Relaxed crystal structures

Nd2Ru5B4 (Fmmm), relaxed in r2SCAN:
{"group": "Fmmm", "cell": {"a": 5.532, "b": 9.709, "c": 11.543}, "sites": [["Nd", "8i", 0, 0, 0.3582], ["Ru", "4a", 0, 0, 0], ["Ru", "8e", 0.25, 0.25, 0], ["Ru", "8f", 0.25, 0.25, 0.25], ["B", "16m", 0, 0.1674, 0.1301]]}

Ru3B2 (P63/mmc), relaxed in r2SCAN:
{"group": "P6_3/mmc", "cell": {"a": 2.831, "c": 15.555}, "sites": [["Ru", "2c", "1/3", "2/3", 0.25], ["Ru", "4f", "1/3", "2/3", 0.0686], ["B", "4f", "1/3", "2/3", 0.6567]]}

Ru2B (P-6m2), relaxed in r2SCAN:
{"group": "P-6m2", "cell": {"a": 2.803, "c": 9.927}, "sites": [["Ru", "1a", 0, 0, 0], ["Ru", "2h", "1/3", "2/3", 0.2132], ["Ru", "1d", "1/3", "2/3", 0.5], ["B", "2g", 0, 0, 0.353]]}

Ru8B3 (P63/mmc), relaxed in r2SCAN:
{"group": "P6_3/mmc", "cell": {"a": 5.548, "c": 9.816}, "sites": [["Ru", "4f", "1/3", "2/3", 0.6098], ["Ru", "12k", 0.171, 0.342, 0.1056], ["B", "6h", 0.8384, 0.6768, 0.25]]}

Ru2B (P-3m1), relaxed in r2SCAN:
{"group": "P-3m1", "cell": {"a": 2.814, "c": 5.013}, "sites": [["B", "1a", 0, 0, 0], ["Ru", "2d", "1/3", "2/3", 0.2719]]}

Ru2Be (P-3m1), relaxed in r2SCAN:
{"group": "P-3m1", "cell": {"a": 2.666, "c": 5.956}, "sites": [["Be", "1a", 0, 0, 0], ["Ru", "2d", "1/3", "2/3", 0.3236]]}

Ru4B3 (P63mc), relaxed in r2SCAN:
{"group": "P6_3mc", "cell": {"a": 5.652, "c": 26.932}, "sites": [["Ru", "2b", "1/3", "2/3", 0.5392], ["Ru", "6c", 0.1656, 0.3312, 0.0387], ["Ru", "2b", "1/3", "2/3", 0.6441], ["Ru", "6c", 0.1667, 0.3334, 0.144], ["Ru", "2b", "1/3", "2/3", 0.7504], ["Ru", "6c", 0.1673, 0.3346, 0.2501], ["Ru", "2b", "1/3", "2/3", 0.8562], ["Ru", "6c", 0.1673, 0.3346, 0.3565], ["Ru", "2b", "1/3", "2/3", 0.9601], ["Ru", "6c", 0.171, 0.342, 0.461], ["B", "2b", "1/3", "2/3", 0.0888], ["B", "6c", 0.8341, 0.6682, 0.09], ["B", "2b", "1/3", "2/3", 0.1968], ["B", "6c", 0.8333, 0.6666, 0.1973], ["B", "2b", "1/3", "2/3", 0.3054], ["B", "6c", 0.8365, 0.673, 0.3042], ["B", "6c", 0.8352, 0.6704, 0.4099]]}

Ru14B9 (P-6), relaxed in r2SCAN:
{"group": "P-6", "cell": {"a": 7.472, "c": 15.533}, "sites": [["B", "3j", 0.1428, 0.4219, 0], ["B", "3j", 0.4217, 0.2823, 0], ["Ru", "2h", "1/3", "2/3", 0.0893], ["Ru", "6l", 0.4748, 0.0944, 0.0893], ["Ru", "6l", 0.7684, 0.9538, 0.09], ["Ru", "2g", 0, 0, 0.2261], ["Ru", "6l", 0.1436, 0.4282, 0.2258], ["Ru", "6l", 0.4283, 0.2864, 0.2258], ["B", "2h", "1/3", "2/3", 0.3141], ["B", "6l", 0.4754, 0.0952, 0.3134], ["B", "6l", 0.7611, 0.9524, 0.3141], ["Ru", "2g", 0, 0, 0.4081], ["Ru", "6l", 0.1429, 0.4285, 0.4081], ["Ru", "6l", 0.4288, 0.2859, 0.4081], ["B", "1d", "1/3", "2/3", 0.5], ["B", "3k", 0.476, 0.0953, 0.5], ["B", "3k", 0.7619, 0.9527, 0.5]]}

Ru3B2 (P-62m), relaxed in r2SCAN:
{"group": "P-62m", "cell": {"a": 4.891, "c": 18.329}, "sites": [["B", "2c", "1/3", "2/3", 0], ["Ru", "6i", 0.3278, 0, 0.0754], ["Ru", "2e", 0, 0, 0.1893], ["Ru", "4h", "1/3", "2/3", 0.1899], ["B", "6i", 0.3343, 0, 0.264], ["Ru", "2e", 0, 0, 0.344], ["Ru", "4h", "1/3", "2/3", 0.3442], ["B", "6i", 0.3334, 0, 0.4215], ["Ru", "1b", 0, 0, 0.5], ["Ru", "2d", "1/3", "2/3", 0.5]]}

Ru14B9 (P63/mmc), relaxed in r2SCAN:
{"group": "P6_3/mmc", "cell": {"a": 2.821, "c": 72.319}, "sites": [["Ru", "4f", "1/3", "2/3", 0.0142], ["Ru", "4f", "1/3", "2/3", 0.543], ["Ru", "4f", "1/3", "2/3", 0.0723], ["Ru", "4f", "1/3", "2/3", 0.1116], ["Ru", "4f", "1/3", "2/3", 0.1511], ["Ru", "4f", "1/3", "2/3", 0.1907], ["Ru", "4f", "1/3", "2/3", 0.2302], ["B", "4f", "1/3", "2/3", 0.5912], ["B", "4f", "1/3", "2/3", 0.6311], ["B", "4f", "1/3", "2/3", 0.6708], ["B", "4f", "1/3", "2/3", 0.7104], ["B", "2d", "1/3", "2/3", 0.75]]}
